Relaxed surfaces of VCoP (Pnma)

Miller indices refer to the conventional cell with roughly a = 5.9 Å, b = 3.5 Å, c = 6.7 Å. A slab's termination, or an adsorbate's site, needn't be the most stable one. Unless it was free, the lattice is the bulk crystal's, which may come from another functional.

A (210) slab (20 Co, 20 P and 20 V atoms), relaxed in r2SCAN:
60
Lattice="6.6212 0 0 0 9.1708 0 0 0 24.824" pbc="T T F"
P 0.811 0.333 7.261
P 2.499 4.918 7.26
V 2.076 2.483 7.598
V 1.235 7.068 7.598
Co 0.425 4.451 7.903
Co 2.885 9.037 7.903
Co 6.212 2.068 8.031
Co 3.72 6.653 8.031
P 4.125 1.591 8.41
V 4.475 4.041 8.42
P 5.807 6.177 8.41
V 5.457 8.627 8.42
P 0.816 3.064 9.55
P 2.494 7.649 9.55
V 1.156 0.582 9.731
V 2.155 5.167 9.731
Co 2.916 2.564 10.1
Co 0.395 7.149 10.1
Co 3.727 0.174 10.245
Co 6.205 4.76 10.245
V 5.453 2.125 10.556
V 4.479 6.711 10.556
P 4.128 4.283 10.811
P 5.804 8.868 10.811
P 2.49 1.196 11.783
P 0.821 5.782 11.783
V 1.138 3.329 11.963
V 2.173 7.914 11.963
Co 0.411 0.733 12.343
Co 2.899 5.319 12.343
Co 3.722 2.901 12.481
Co 6.21 7.487 12.481
V 4.449 0.305 12.861
V 5.483 4.891 12.861
P 5.801 2.438 13.041
P 4.131 7.024 13.041
P 2.494 3.937 14.013
P 0.817 8.523 14.013
V 2.142 1.509 14.268
V 1.169 6.095 14.268
Co 0.417 3.46 14.579
Co 2.894 8.046 14.579
Co 6.226 1.07 14.724
Co 3.705 5.656 14.724
V 4.466 3.053 15.093
V 5.465 7.638 15.093
P 4.127 0.57 15.274
P 5.805 5.156 15.274
P 0.814 2.043 16.414
V 2.146 4.179 16.404
P 2.496 6.628 16.414
V 1.165 8.764 16.404
Co 2.902 1.566 16.793
Co 0.409 6.152 16.793
Co 6.196 3.769 16.921
Co 3.736 8.354 16.921
V 5.386 1.152 17.226
V 4.545 5.737 17.226
P 4.122 3.301 17.563
P 5.81 7.887 17.564

A (112) slab (20 Co, 20 P and 20 V atoms), relaxed in r2SCAN:
60
Lattice="6.8127 0 0 -3.1244 8.9717 0 0 0 24.6872" pbc="T T F"
P 2.047 2.157 7.333
P -0.613 4.354 7.303
Co 0.746 6.083 7.387
V 3.952 3.679 7.803
Co 1.455 0.125 7.902
V 2.572 8.109 7.936
Co 3.91 1.115 7.962
V -0.372 2.006 8.084
P 2.775 5.725 8.249
P 0.17 7.994 8.202
V -1.712 6.317 8.253
Co 1.4 3.966 8.425
Co -0.866 4.145 9.544
P 0.205 0.152 9.632
P 4.571 2.361 9.639
V 2.177 1.777 9.816
V 0.874 6.193 9.892
Co 3.421 7.002 10.095
Co -1.05 8.062 10.139
V 1.481 8.894 10.214
V 3.377 4.355 10.324
P 0.995 3.714 10.604
Co -0.389 1.95 10.723
P -1.508 5.944 10.659
P 2.702 0.387 11.817
Co 4.081 2.125 11.761
P 2.062 7.092 11.832
V -2.797 8.678 12.078
V -0.959 4.093 12.193
Co 1.605 4.988 12.285
Co 3.928 6.027 12.402
V -0.321 6.922 12.495
V 1.517 2.337 12.61
P 5.955 1.656 12.87
P 3.471 3.923 12.856
Co 1.452 8.889 12.926
Co 2.234 0.093 13.964
P 0.228 5.07 14.029
P -2.274 7.301 14.083
V 2.156 6.66 14.363
V 4.051 2.121 14.473
Co -0.23 2.953 14.548
Co 2.112 4.013 14.593
V 4.659 4.821 14.796
V 6.48 0.266 14.871
P 0.962 8.653 15.048
P 1.639 1.89 15.055
Co -0.414 6.869 15.144
Co 4.133 7.048 16.263
V 0.432 4.697 16.434
P 2.758 5.29 16.439
P 5.363 3.02 16.485
V 2.217 0.037 16.603
Co 4.747 0.928 16.725
Co 0.389 1.917 16.785
V 2.96 2.906 16.752
V 1.581 7.335 16.885
Co 4.786 4.931 17.3
P -0.666 6.659 17.384
P 3.485 8.858 17.354

A (013) slab (24 Co, 24 P and 24 V atoms), relaxed in r2SCAN:
72
Lattice="5.818 0 0 0 12.5265 0 0 0 24.7958" pbc="T T F"
P 1.326 1.524 7.423
P 1.583 7.787 7.423
V 2.736 5.597 7.483
V 0.173 11.86 7.483
Co 0.835 3.693 7.696
Co 2.074 9.956 7.696
P 4.498 3.986 7.848
P 4.229 10.25 7.848
Co 4.991 1.782 7.878
Co 3.736 8.045 7.878
V 5.683 6.181 8.144
V 3.044 12.444 8.144
V 2.761 2.628 9.072
V 0.148 8.891 9.072
P 1.54 4.819 9.384
P 1.369 11.082 9.384
Co 0.809 0.711 9.492
Co 2.1 6.974 9.492
Co 3.75 5.05 9.733
Co 4.977 11.313 9.733
P 4.447 0.939 9.809
P 4.28 7.202 9.809
V 5.668 3.149 10.023
V 3.059 9.412 10.023
V 0.164 5.873 11.032
V 2.745 12.136 11.032
P 1.55 1.821 11.233
P 1.359 8.085 11.233
Co 2.099 3.969 11.334
Co 0.81 10.233 11.334
Co 3.724 2.034 11.57
Co 5.003 8.297 11.57
P 4.274 4.191 11.703
P 4.453 10.455 11.703
V 5.658 0.142 11.9
V 3.069 6.406 11.9
V 0.16 2.867 12.896
V 2.749 9.13 12.896
P 1.365 5.081 13.093
P 1.544 11.344 13.093
Co 2.094 0.975 13.226
Co 0.815 7.238 13.226
Co 5.008 5.303 13.462
Co 3.719 11.566 13.462
P 4.268 1.188 13.563
P 4.459 7.451 13.563
V 3.073 3.399 13.764
V 5.654 9.663 13.764
V 2.759 6.124 14.773
V 0.15 12.387 14.773
P 1.371 2.07 14.987
P 1.538 8.333 14.987
Co 0.841 4.222 15.063
Co 2.068 10.485 15.063
Co 5.009 2.298 15.304
Co 3.718 8.561 15.304
P 4.449 4.453 15.412
P 4.278 10.716 15.412
V 3.057 0.381 15.725
V 5.67 6.644 15.725
V 2.774 3.091 16.651
V 0.135 9.354 16.651
Co 0.827 1.226 16.918
P 1.589 5.286 16.949
Co 2.082 7.49 16.918
P 1.32 11.549 16.949
Co 3.744 5.579 17.1
Co 4.983 11.843 17.1
V 5.645 3.675 17.313
V 3.082 9.938 17.313
P 4.492 1.485 17.373
P 4.235 7.748 17.373

A (101) slab (12 Co, 12 P and 12 V atoms), relaxed in r2SCAN:
36
Lattice="3.5445 0 0 0 8.8142 0 0 0 26.4298" pbc="T T F"
P 0.886 6.633 7.214
V 2.658 8.379 7.44
V 0.886 4.249 7.644
Co 2.658 2.234 8.032
P 0.886 1.038 8.211
Co 2.658 6.075 8.509
Co 0.886 7.756 9.204
P 2.658 4.01 9.306
Co 0.886 2.727 9.751
V 2.658 0.773 10.154
V 0.886 5.368 10.38
P 2.658 7.178 10.414
P 0.886 1.634 11.649
V 2.658 3.448 11.669
V 0.886 8.056 11.901
Co 2.658 6.095 12.329
P 0.886 4.812 12.734
Co 2.658 1.072 12.869
Co 0.886 2.769 13.561
P 2.658 7.842 13.696
Co 0.886 6.56 14.1
V 2.658 4.598 14.529
V 0.886 0.393 14.76
P 2.658 2.206 14.781
P 0.886 5.476 16.016
V 2.658 7.286 16.049
V 0.886 3.068 16.276
Co 2.658 1.113 16.679
P 0.886 8.644 17.124
Co 2.658 4.899 17.225
Co 0.886 6.579 17.921
P 2.658 2.803 18.219
Co 0.886 1.606 18.398
V 2.658 8.405 18.786
V 0.886 4.276 18.99
P 2.658 6.022 19.216
